Relaxed point defects in Zn8Se7S (F-43m)

Each is one defect in a periodic cell, named by the atoms that it adds and removes. Nearby atoms may have rearranged, and its site needn't be the most stable one. Unless it was free, the lattice is the bulk crystal's, which may come from another functional.

Zn in place of one S atom (S3Se28Zn33, charge -1, atomic moments summing to 0.5 μB), relaxed in r2SCAN:
64
Lattice="0 11.2641 0 -11.2641 0 0 0 0 11.2641" pbc="T T T"
S -0.022 5.644 0.013
S -5.621 11.241 0.011
Se -8.429 2.835 0.059
Zn -1.352 4.243 1.332
Zn -7.021 9.912 1.331
Zn -9.854 1.41 1.415
Zn -4.296 1.427 1.362
Zn -9.835 6.968 1.365
Zn -4.224 7.04 1.401
Zn -1.423 9.841 1.378
Zn -7.007 4.257 1.473
Se -8.438 0.001 2.812
Se -2.796 0.063 2.757
Se -11.263 2.827 2.812
Se -2.742 5.648 2.764
Se -11.202 8.467 2.757
Se -5.615 8.525 2.762
Se -5.572 2.891 2.913
Se -8.369 5.693 2.917
Zn -7.04 1.441 4.239
Zn -9.822 4.225 4.239
Zn -1.325 7.067 4.161
Zn -4.196 9.94 4.16
Zn -1.342 1.361 4.255
Zn -9.903 9.922 4.255
Zn -4.035 4.38 4.4
Zn -6.877 7.232 4.404
Se -2.728 8.536 5.511
Se -8.652 2.612 5.647
Zn -6.074 5.188 5.568
Se -0.004 5.621 5.634
S -0.078 11.187 5.638
Se -5.642 11.26 5.634
Se -2.745 2.754 5.684
Se -8.509 8.519 5.683
Zn -4.409 6.867 5.878
Zn -10.023 1.241 7.05
Zn -4.255 1.413 7.058
Zn -7.266 3.994 7.11
Zn -1.414 4.236 7.118
Zn -9.851 7.009 7.058
Zn -7.029 9.85 7.117
Zn -1.397 9.867 7.067
Se -2.917 5.695 8.3
Se -5.569 8.347 8.3
Se -5.681 2.745 8.52
Se -0.005 2.795 8.5
Se -8.518 5.581 8.518
Se -0.027 8.411 8.472
Se -2.853 11.238 8.472
Se -8.469 11.259 8.5
Zn -4.211 4.277 9.765
Zn -1.456 6.924 9.831
Zn -6.987 7.052 9.765
Zn -4.339 9.808 9.831
Zn -1.451 1.402 9.869
Zn -9.862 9.813 9.869
Zn -7.011 1.341 9.968
Zn -9.923 4.254 9.968
Se -2.848 2.847 11.243
Se -8.418 8.415 11.243
Se -2.831 8.432 11.235
Se -5.631 5.632 11.255
Se -0.003 11.261 11.263

Zn in place of one S atom (S3Se28Zn33, charge -3, atomic moments summing to 0.5 μB), loosely relaxed in r2SCAN:
64
Lattice="0 11.2641 0 -11.2641 0 0 0 0 11.2641" pbc="T T T"
Se -5.635 5.628 0.007
Se -2.857 8.404 0.069
Zn -4.248 1.333 1.329
Zn -9.93 7.013 1.329
Zn -9.841 1.423 1.388
Zn -7.045 4.221 1.423
Zn -1.427 4.358 1.384
Zn -6.908 9.839 1.382
Zn -1.42 9.842 1.411
Zn -4.262 7 1.554
Se -5.655 2.701 2.741
Se -8.561 5.613 2.744
Se -0.059 2.79 2.758
Se -0.031 8.422 2.819
Se -8.475 11.205 2.758
Se -2.839 11.232 2.819
Se -2.901 5.52 2.927
Se -5.745 8.365 2.923
Zn -1.344 1.321 4.231
Zn -7.099 1.362 4.177
Zn -9.9 4.167 4.176
Zn -1.492 7.005 4.233
Zn -4.259 9.773 4.233
Zn -9.943 9.918 4.231
Zn -4.609 3.906 4.691
Zn -7.339 6.674 4.68
Zn -5.102 6.148 5.189
S -11.203 0.06 5.63
Se -8.467 2.797 5.571
Se -0.003 5.628 5.637
Se -5.636 11.261 5.639
Se -2.71 2.67 5.688
Se -8.592 8.555 5.687
Se -2.663 8.603 5.68
Zn -6.689 4.587 6.121
Zn -9.844 1.421 6.99
Zn -1.417 4.226 7.049
Zn -4.157 7.108 7.043
Zn -1.261 10.002 7.018
Zn -4.229 1.409 7.123
Zn -9.853 7.034 7.119
Zn -7.038 9.848 7.051
Se -5.689 2.889 8.344
Se -8.371 5.574 8.34
Se -8.43 0.037 8.465
Se -11.227 2.835 8.465
Se -2.771 5.649 8.511
Se -5.613 8.492 8.51
Se -0.019 8.463 8.508
Se -2.799 11.243 8.509
Zn -4.272 4.187 9.8
Zn -9.816 4.353 9.848
Zn -7.075 6.991 9.8
Zn -6.909 1.446 9.851
Zn -1.401 1.452 9.858
Zn -9.812 9.862 9.858
Zn -1.374 7.004 9.955
Zn -4.257 9.886 9.955
Se -8.442 2.821 11.239
S -5.638 0.002 11.25
Se -2.829 2.83 11.263
S -11.26 5.623 11.25
Se -8.433 8.434 11.261
Se -0.008 11.256 11.263

Zn in place of one Se atom (S4Se27Zn33, charge +4), relaxed in r2SCAN:
64
Lattice="0 11.2641 0 -11.2641 0 0 0 0 11.2641" pbc="T T T"
Se -5.634 5.632 0.01
Se -2.831 8.432 0.019
S -5.658 0.05 0.052
Se -2.824 2.841 0.075
S -11.213 5.604 0.053
Se -8.423 8.441 0.075
Zn -4.301 1.401 1.403
Zn -7.026 4.238 1.443
Zn -1.341 4.29 1.393
Zn -9.863 6.963 1.403
Zn -6.974 9.923 1.393
Zn -4.383 6.88 1.599
Zn -9.521 1.743 1.738
Zn -1.722 9.542 1.85
Se -5.614 2.843 2.846
Se -0.016 2.838 2.837
Se -2.779 5.632 2.844
Se -8.422 5.65 2.846
Se -5.631 8.485 2.843
Se -8.425 11.248 2.838
Se -2.823 0.072 2.854
Se -11.193 8.441 2.854
Zn -7.026 1.439 4.234
Zn -9.826 4.238 4.234
Zn -1.383 7.048 4.247
Zn -4.216 9.881 4.247
Zn -1.336 1.399 4.288
Zn -4.252 4.29 4.287
Zn -6.974 7.012 4.286
Zn -9.865 9.927 4.288
Se -5.636 0.002 5.636
S -11.21 0.054 5.607
Se -8.418 2.847 5.648
Se -2.772 2.847 5.635
Se -11.26 5.629 5.636
S -5.617 5.647 5.649
Se -2.82 8.444 5.633
Se -8.417 8.49 5.634
Zn -1.331 9.933 6.762
Zn -4.391 1.61 6.862
Zn -9.656 6.875 6.865
Zn -9.857 1.409 6.961
Zn -6.973 4.29 7.012
Zn -4.265 6.999 7
Zn -1.383 4.25 7.056
Zn -7.015 9.88 7.056
Se -2.831 0.016 8.433
Se -8.414 0.079 8.441
Se -11.186 2.85 8.441
Se -11.254 8.434 8.435
Se -5.626 2.843 8.486
Se -8.421 5.636 8.485
Se -2.821 5.632 8.454
Se -5.632 8.443 8.454
Zn -1.719 1.851 9.538
Zn -9.416 9.545 9.536
Zn -1.645 9.622 9.616
Zn -6.972 1.402 9.923
Zn -4.214 4.247 9.886
Zn -9.862 4.292 9.922
Zn -1.327 6.777 9.932
Zn -7.018 7.05 9.885
Zn -4.486 9.936 9.931
Se -8.423 2.842 11.249

Zn in place of one Se atom (S4Se27Zn33, charge -2), relaxed in r2SCAN:
64
Lattice="0 11.2641 0 -11.2641 0 0 0 0 11.2641" pbc="T T T"
Se -11.211 0.017 0.046
S -11.252 5.592 0.039
Se -8.465 8.411 0.049
Se -8.301 2.871 0.102
Zn -4.776 1.691 1.056
Zn -9.751 1.458 1.425
Zn -1.396 4.237 1.395
Zn -9.839 6.904 1.444
Zn -4.129 7.1 1.407
Zn -7 9.897 1.399
Zn -1.41 9.93 1.479
Zn -6.025 4.081 1.618
Se -2.897 0.093 2.756
Se -11.259 2.798 2.83
Se -8.306 5.533 2.762
Se -2.789 5.66 2.842
Se -11.249 8.426 2.812
Se -5.621 8.442 2.829
Se -8.456 11.219 2.879
Zn -5.498 2.413 3.185
Zn -4.81 4.564 3.94
Zn -9.76 4.206 4.172
Zn -1.363 7.025 4.229
Zn -4.179 9.896 4.195
Zn -1.448 1.369 4.258
Zn -7.083 7.015 4.254
Zn -9.937 9.891 4.262
Zn -6.987 1.238 4.43
Se -2.906 2.868 5.53
S -0.04 0 5.628
Se -11.217 5.585 5.614
Se -2.788 8.439 5.629
Se -8.471 2.764 5.692
S -5.727 5.765 5.749
Se -8.502 8.45 5.657
Se -5.592 11.074 5.821
Zn -9.944 1.361 7.008
Zn -4.178 1.431 7.001
Zn -1.419 4.147 6.958
Zn -7.009 4.238 7.013
Zn -4.232 7.029 7.021
Zn -1.365 9.885 7.005
Zn -9.857 6.996 7.062
Zn -7.063 9.745 7.15
Se -2.74 5.642 8.397
Se -8.499 11.239 8.446
Se -11.252 2.82 8.466
Se -5.623 2.8 8.451
Se -8.469 5.588 8.494
Se -11.262 8.429 8.465
Se -5.618 8.372 8.52
Se -2.783 11.263 8.455
Zn -4.134 4.226 9.791
Zn -7.081 1.379 9.885
Zn -1.357 1.398 9.867
Zn -7.075 7.006 9.896
Zn -1.333 6.969 9.927
Zn -9.855 9.833 9.897
Zn -4.23 9.87 9.862
Zn -9.839 4.18 9.995
S -5.719 11.147 11.125
Se -2.782 2.795 11.223
Se -5.49 5.706 11.189
Se -2.74 8.496 11.253

Zn in place of one Se atom (S4Se27Zn33, charge -4), relaxed in r2SCAN:
64
Lattice="0 11.2641 0 -11.2641 0 0 0 0 11.2641" pbc="T T T"
Se -2.832 2.753 0.048
Se -5.737 5.592 0.039
S -0.027 5.624 0.003
Se -2.848 8.402 0.018
Zn -9.842 1.346 1.416
Zn -1.44 4.255 1.379
Zn -4.247 6.927 1.439
Zn -9.927 7.002 1.364
Zn -1.403 9.814 1.405
Zn -7.089 9.884 1.395
Zn -4.803 1.116 1.824
Zn -7.155 3.833 1.792
Zn -4.814 3.471 2.136
Se -8.369 0.081 2.843
Se -0.004 2.81 2.82
Se -8.532 5.694 2.839
Se -5.639 8.433 2.83
Se -11.228 8.47 2.82
Se -2.748 11.176 2.844
Se -2.824 5.592 2.885
Zn -6.384 2.154 3.494
Zn -1.404 7.047 4.153
Zn -9.832 9.978 4.177
Zn -1.382 1.361 4.269
Zn -9.832 4.208 4.277
Zn -7.028 6.997 4.279
Zn -4.219 9.867 4.286
Zn -4.78 3.843 4.483
Se -5.652 0.088 5.541
Se -8.359 2.782 5.544
S -11.24 -0.001 5.632
Se -8.459 8.488 5.63
Se -2.753 2.789 5.71
Se -0.016 5.65 5.653
Se -2.792 8.422 5.665
S -5.705 5.705 5.757
Zn -9.829 1.456 6.914
Zn -4.22 1.346 7.022
Zn -7.082 4.233 7.005
Zn -4.256 7.005 7.033
Zn -9.843 7.056 7.029
Zn -6.952 9.933 6.962
Zn -1.358 9.915 6.984
Zn -1.403 4.223 7.071
Se -8.458 0.001 8.405
Se -11.231 2.809 8.422
Se -5.629 8.474 8.417
Se -5.639 2.798 8.46
Se -8.478 5.648 8.47
Se -2.844 5.609 8.49
Se -0.023 8.438 8.456
Se -2.795 11.234 8.475
Zn -6.974 7.047 9.848
Zn -9.844 9.866 9.836
Zn -7.028 1.351 9.899
Zn -1.41 1.487 9.854
Zn -9.926 4.263 9.887
Zn -1.394 6.986 9.907
Zn -4.26 9.862 9.889
Zn -4.248 4.192 9.965
Se -8.537 2.787 11.2
Se -8.482 8.42 11.244
S -5.708 11.134 11.191
Se -0.023 11.237 11.239

Zn in place of one Se atom (S4Se27Zn33, charge +3, atomic moments summing to 0.5 μB), relaxed in r2SCAN:
64
Lattice="0 11.2641 0 -11.2641 0 0 0 0 11.2641" pbc="T T T"
S -5.64 0.014 0.014
Se -2.818 2.811 0.045
S -11.25 5.624 0.014
Se -8.453 8.446 0.045
Zn -4.304 1.385 1.381
Zn -7.01 4.254 1.425
Zn -1.353 4.287 1.364
Zn -9.879 6.961 1.381
Zn -6.977 9.911 1.364
Zn -4.288 6.976 1.506
Zn -9.51 1.754 1.746
Zn -1.647 9.617 1.706
Se -2.825 0.05 2.826
Se -5.623 2.83 2.833
Se -0.028 2.839 2.841
Se -8.434 5.641 2.833
Se -2.794 5.625 2.82
Se -11.215 8.439 2.826
Se -5.639 8.47 2.82
Se -8.425 11.236 2.841
Zn -7.01 1.42 4.248
Zn -9.844 4.254 4.248
Zn -1.403 7.039 4.226
Zn -4.225 9.861 4.225
Zn -1.346 1.368 4.289
Zn -4.26 4.279 4.273
Zn -6.985 7.004 4.274
Zn -9.896 9.918 4.289
S -11.247 0.017 5.635
Se -8.429 2.835 5.634
Se -2.791 2.822 5.622
S -5.63 5.634 5.634
Se -2.837 8.428 5.616
Se -8.442 8.473 5.622
Se -0.006 5.649 5.656
Se -5.615 11.259 5.656
Zn -1.375 9.889 6.852
Zn -9.869 1.395 6.959
Zn -4.287 1.515 6.969
Zn -1.406 4.224 7.042
Zn -6.985 4.279 7
Zn -9.75 6.977 6.969
Zn -4.274 6.99 6.992
Zn -7.04 9.858 7.042
Se -8.446 0.049 8.446
Se -11.216 2.819 8.446
Se -2.832 5.616 8.438
Se -5.648 8.433 8.438
Se -0.061 8.441 8.441
Se -2.823 11.203 8.44
Se -5.637 2.823 8.468
Se -8.441 5.627 8.468
Zn -1.613 1.658 9.644
Zn -9.607 9.651 9.644
Zn -6.973 1.374 9.905
Zn -4.222 4.224 9.861
Zn -9.89 4.291 9.906
Zn -1.366 6.859 9.889
Zn -7.04 7.042 9.861
Zn -4.405 9.898 9.889
Zn -1.13 10.134 10.121
Se -8.418 2.846 11.235
Se -2.81 8.455 11.206
Se -5.614 5.65 11.26

Zn in place of one Se atom (S4Se27Zn33, charge -3, atomic moments summing to 0.5 μB), loosely relaxed in r2SCAN:
64
Lattice="0 11.2641 0 -11.2641 0 0 0 0 11.2641" pbc="T T T"
Se -11.255 0.018 0.008
S -0.052 5.608 0.019
Se -2.817 8.427 0.015
Se -2.929 2.752 0.111
Zn -6.96 4.22 1.404
Zn -1.477 4.247 1.387
Zn -9.934 6.973 1.369
Zn -4.223 6.968 1.432
Zn -1.371 9.83 1.409
Zn -7.103 9.865 1.394
Zn -9.801 1.385 1.456
Zn -4.891 1.004 1.796
Zn -5.025 3.316 2.289
Se -0.013 2.812 2.816
Se -8.473 5.646 2.794
Se -11.24 8.434 2.824
Se -5.634 8.44 2.824
Se -2.765 11.191 2.819
Se -8.341 0.081 2.868
Se -2.918 5.536 2.887
Zn -6.19 1.806 3.852
Zn -1.435 6.976 4.133
Zn -9.797 4.171 4.238
Zn -9.864 9.987 4.169
Zn -1.396 1.368 4.261
Zn -7.024 7.002 4.252
Zn -4.166 9.828 4.263
Zn -4.835 3.862 4.584
Se -8.334 2.759 5.54
Se -5.567 0.009 5.625
S 0.001 0.01 5.622
Se -11.249 5.619 5.612
Se -8.473 8.487 5.599
Se -2.761 2.808 5.706
Se -2.768 8.394 5.656
S -5.73 5.72 5.768
Zn -9.862 1.465 6.906
Zn -7.096 4.236 7.017
Zn -4.247 7.007 7.03
Zn -9.859 7.057 7.002
Zn -7.033 9.923 6.971
Zn -1.356 9.911 6.987
Zn -4.168 1.37 7.07
Zn -1.368 4.222 7.063
Se -8.475 0.029 8.404
Se -0.013 8.441 8.45
Se -5.63 8.507 8.382
Se -11.244 2.804 8.46
Se -5.636 2.809 8.455
Se -8.51 5.642 8.462
Se -2.815 5.615 8.467
Se -2.768 11.241 8.503
Zn -7.057 7.133 9.759
Zn -9.864 9.894 9.834
Zn -7.027 1.377 9.889
Zn -1.446 1.508 9.929
Zn -4.222 4.201 9.927
Zn -9.934 4.258 9.917
Zn -1.382 6.991 9.903
Zn -4.248 9.861 9.883
Se -5.677 5.758 11.137
Se -8.477 2.833 11.246
Se -8.516 8.428 11.247
S -5.741 11.114 11.167

Se in place of one Zn atom (S8Se57Zn63, charge +2), relaxed in r2SCAN:
128
Lattice="-11.2641 0 11.2641 0 11.2641 11.2641 -11.2641 11.2641 0" pbc="T T T"
Se -2.83 2.828 0.009
Se -2.833 0.015 2.821
Se -5.628 2.82 2.815
Se -8.444 5.634 2.817
Se -2.824 5.641 2.829
Se -5.628 8.446 2.83
Se -0.1 2.911 2.92
Se -8.371 11.184 2.869
Zn -4.276 4.26 4.263
Zn -7.004 6.986 4.264
Zn -9.972 9.83 4.334
Zn -12.7 12.573 4.338
Se -5.627 0.003 5.628
Se -8.446 2.818 5.63
Se -2.821 2.833 5.638
Se -11.264 5.637 5.63
S -5.633 5.635 5.636
Se -0.01 5.646 5.643
Se -14.082 8.449 5.639
Se -8.438 8.453 5.63
Se -2.817 8.451 5.645
Se -5.63 11.262 5.634
S -11.268 11.265 5.652
Se -8.445 14.091 5.662
Zn -7.005 4.258 6.989
Zn -9.871 7.044 7.041
Zn -4.264 6.999 7.005
Zn -12.65 9.876 7.017
Zn -9.894 12.633 7.03
Zn -15.484 12.66 7.041
Zn -7.044 9.86 7.063
Zn -12.669 15.485 7.063
Se -5.628 2.828 8.444
Se -14.08 5.647 8.439
Se -8.441 5.635 8.444
Se -16.883 8.45 8.436
Se -0.015 8.444 8.442
Se -11.267 8.453 8.447
Se -5.624 8.451 8.45
Se -14.076 11.262 8.444
Se -2.82 11.254 8.444
Se -2.815 5.643 8.452
Se -8.444 11.275 8.455
Se -11.255 14.085 8.455
Zn -9.978 4.337 9.827
Zn -18.173 12.545 9.818
Zn -12.652 7.022 9.873
Zn -7.046 7.057 9.86
Zn -15.496 9.868 9.867
Zn -9.856 9.857 9.856
Zn -4.278 9.9 9.902
Zn -6.998 12.643 9.898
Zn -12.668 12.67 9.855
Zn -15.468 15.482 9.861
Zn -9.882 15.527 9.895
Zn -12.627 18.25 9.903
Se -8.358 2.885 11.166
Se -0.063 11.18 11.187
Se -16.892 5.635 11.257
Se -5.627 5.639 11.258
S -11.273 5.656 11.26
Se -14.077 8.449 11.26
Se -2.819 8.448 11.251
Se -8.445 8.459 11.271
S -16.86 11.255 11.254
Se -11.262 11.267 11.264
S -5.634 11.269 11.263
Se -14.07 14.084 11.27
Se -8.445 14.084 11.26
S -11.262 16.892 11.261
Se -8.44 19.688 11.267
Zn -18.174 9.814 12.547
Zn -12.693 4.334 12.578
Zn -9.895 7.03 12.63
Zn -6.999 9.9 12.639
Zn -15.492 12.632 12.631
Zn -4.289 12.634 12.63
Zn -12.628 15.528 12.64
Zn -9.893 18.229 12.629
Zn -15.487 7.041 12.655
Zn -12.669 9.855 12.67
Se -21.11 12.665 12.667
Zn -9.851 12.675 12.675
Zn -18.245 15.549 12.747
Zn -7.039 15.485 12.668
Zn -15.486 18.307 12.694
Zn -12.743 21.05 12.756
Se -8.446 5.665 14.084
Se -11.258 8.455 14.081
Se -5.635 8.454 14.079
Se -14.072 11.271 14.082
Se -8.446 11.262 14.081
Se -16.861 14.087 14.081
Se -11.267 14.083 14.081
Se -14.077 16.896 14.08
Se -11.253 19.692 14.081
Zn -12.67 7.061 15.486
Zn -15.465 9.859 15.486
Zn -9.887 9.895 15.524
Zn -12.63 12.64 15.526
Zn -7.04 12.67 15.481
Zn -18.242 12.757 15.548
Zn -15.505 15.549 15.545
Zn -9.858 15.485 15.483
Zn -18.244 18.285 15.543
Zn -12.69 18.296 15.501
Zn -15.495 21.103 15.498
Zn -21.054 15.554 15.551
Se -8.445 8.451 16.888
S -11.265 11.264 16.888
Se -14.078 14.085 16.889
S -16.891 16.904 16.894
Zn -9.895 12.63 18.226
Zn -12.626 9.901 18.251
Zn -15.485 12.7 18.306
Zn -12.687 15.504 18.291
Zn -18.241 15.551 18.279
Zn -21.095 18.308 18.306
Zn -15.525 18.265 18.259
Zn -18.285 21.104 18.283
Se -8.44 11.272 19.684
Se -16.898 14.088 19.711
Se -11.257 14.084 19.688
Se -19.706 16.897 19.71
Zn -21.031 21.041 21.038
Zn -12.74 12.753 21.053
Zn -15.489 15.504 21.098
Zn -18.282 18.296 21.094

One S vacancy (S7Se56Zn64, charge +2), relaxed in r2SCAN:
127
Lattice="-11.2641 0 11.2641 0 11.2641 11.2641 -11.2641 11.2641 0" pbc="T T T"
Se 0.001 0 -0.001
Se -2.81 2.811 0.014
Se -5.63 5.633 0.025
Se -8.453 8.453 0.011
Se -2.812 0.013 2.811
Se -5.626 2.821 2.82
Se -0.013 2.812 2.811
Se -8.445 5.639 2.82
Se -2.82 5.627 2.82
Se -5.639 8.446 2.82
Se -11.252 8.453 2.811
Se -8.454 11.253 2.81
Zn -4.268 4.267 4.269
Zn -6.996 6.995 4.268
Zn -9.887 9.885 4.267
Zn -12.642 12.641 4.268
Se -5.633 0.027 5.632
Se -8.444 2.821 5.638
Se -2.82 2.821 5.626
Se -11.239 5.633 5.633
S -5.632 5.634 5.631
Se -0.025 5.634 5.63
Se -8.445 8.446 5.625
Se -2.82 8.446 5.638
Se -14.043 8.488 5.601
Se -5.632 11.242 5.632
S -11.265 11.265 5.618
Se -8.488 14.043 5.601
Zn -6.995 4.268 6.995
Zn -9.833 7.048 7.049
Zn -4.268 6.995 6.996
Zn -7.048 9.832 7.048
Zn -12.594 9.934 7.012
Zn -9.936 12.592 7.014
Zn -15.479 12.694 7.049
Zn -12.695 15.479 7.048
Se -5.639 2.821 8.443
Se -8.445 5.627 8.444
Se -2.82 5.639 8.444
Se -11.267 8.449 8.447
Se -5.626 8.446 8.444
Se -14.081 11.264 8.447
Se -8.447 11.266 8.446
Se -11.264 14.082 8.446
Se -8.451 0.012 8.45
Se -11.251 2.812 8.452
Se -14.041 5.602 8.489
Se -16.926 8.487 8.486
Se -0.011 8.453 8.452
Se -2.81 11.253 8.453
Se -5.601 14.042 8.489
Se -8.486 16.927 8.486
Zn -7.049 7.048 9.833
Zn -15.479 15.478 9.833
Zn -9.886 4.266 9.887
Zn -12.594 7.013 9.935
Zn -15.515 9.934 9.934
Zn -9.858 9.857 9.858
Zn -4.267 9.885 9.887
Zn -18.26 12.64 9.885
Zn -7.015 12.592 9.936
Zn -12.671 12.67 9.859
Zn -9.935 15.513 9.934
Zn -12.641 18.259 9.885
Se -5.634 5.633 11.238
Se -8.452 2.813 11.251
S -11.264 5.619 11.264
Se -14.082 8.449 11.262
Se -8.448 8.449 11.266
Se -2.811 8.454 11.251
S -16.91 11.265 11.263
Se -11.266 11.263 11.266
S -5.619 11.265 11.264
Se -14.081 14.082 11.267
Se -8.447 14.083 11.263
S -11.264 16.911 11.263
Zn -12.64 4.268 12.642
Zn -9.935 7.013 12.594
Zn -18.26 9.886 12.641
Zn -7.013 9.934 12.594
Zn -15.516 12.593 12.594
Zn -4.268 12.64 12.642
Zn -18.298 15.494 12.612
Zn -12.594 15.516 12.593
Zn -15.496 18.296 12.61
Zn -9.886 18.259 12.641
Zn -15.479 7.048 12.696
Zn -12.673 9.855 12.673
Zn -21.118 12.672 12.673
Zn -9.859 12.67 12.671
Zn -7.048 15.479 12.695
Zn -12.673 21.117 12.673
Se -8.488 5.602 14.041
Se -5.602 8.488 14.041
Se -16.928 14.043 14.041
Se -14.043 16.928 14.041
Se -11.262 8.449 14.081
Se -14.082 11.269 14.082
Se -8.448 11.264 14.08
Se -11.268 14.083 14.081
Zn -15.109 15.108 15.109
Zn -18.682 18.682 15.109
Zn -12.695 7.048 15.479
Zn -15.48 9.832 15.48
Zn -9.934 9.934 15.515
Zn -18.298 12.611 15.495
Zn -12.594 12.593 15.516
Zn -7.049 12.694 15.479
Zn -21.18 15.493 15.495
Zn -9.834 15.479 15.479
Zn -12.611 18.296 15.495
Zn -15.496 21.18 15.495
Se -8.487 8.488 16.925
S -11.264 11.266 16.91
Se -14.042 14.043 16.928
Zn -12.64 9.886 18.26
Zn -15.495 12.611 18.299
Zn -9.885 12.64 18.26
Zn -12.612 15.494 18.298
Zn -21.179 18.295 18.296
Zn -18.295 21.178 18.295
Zn -18.682 15.108 18.682
Zn -15.109 18.681 18.683
Zn -12.672 12.672 21.119
Zn -21.117 21.117 21.118
Zn -15.494 15.493 21.182
Zn -18.296 18.295 21.18
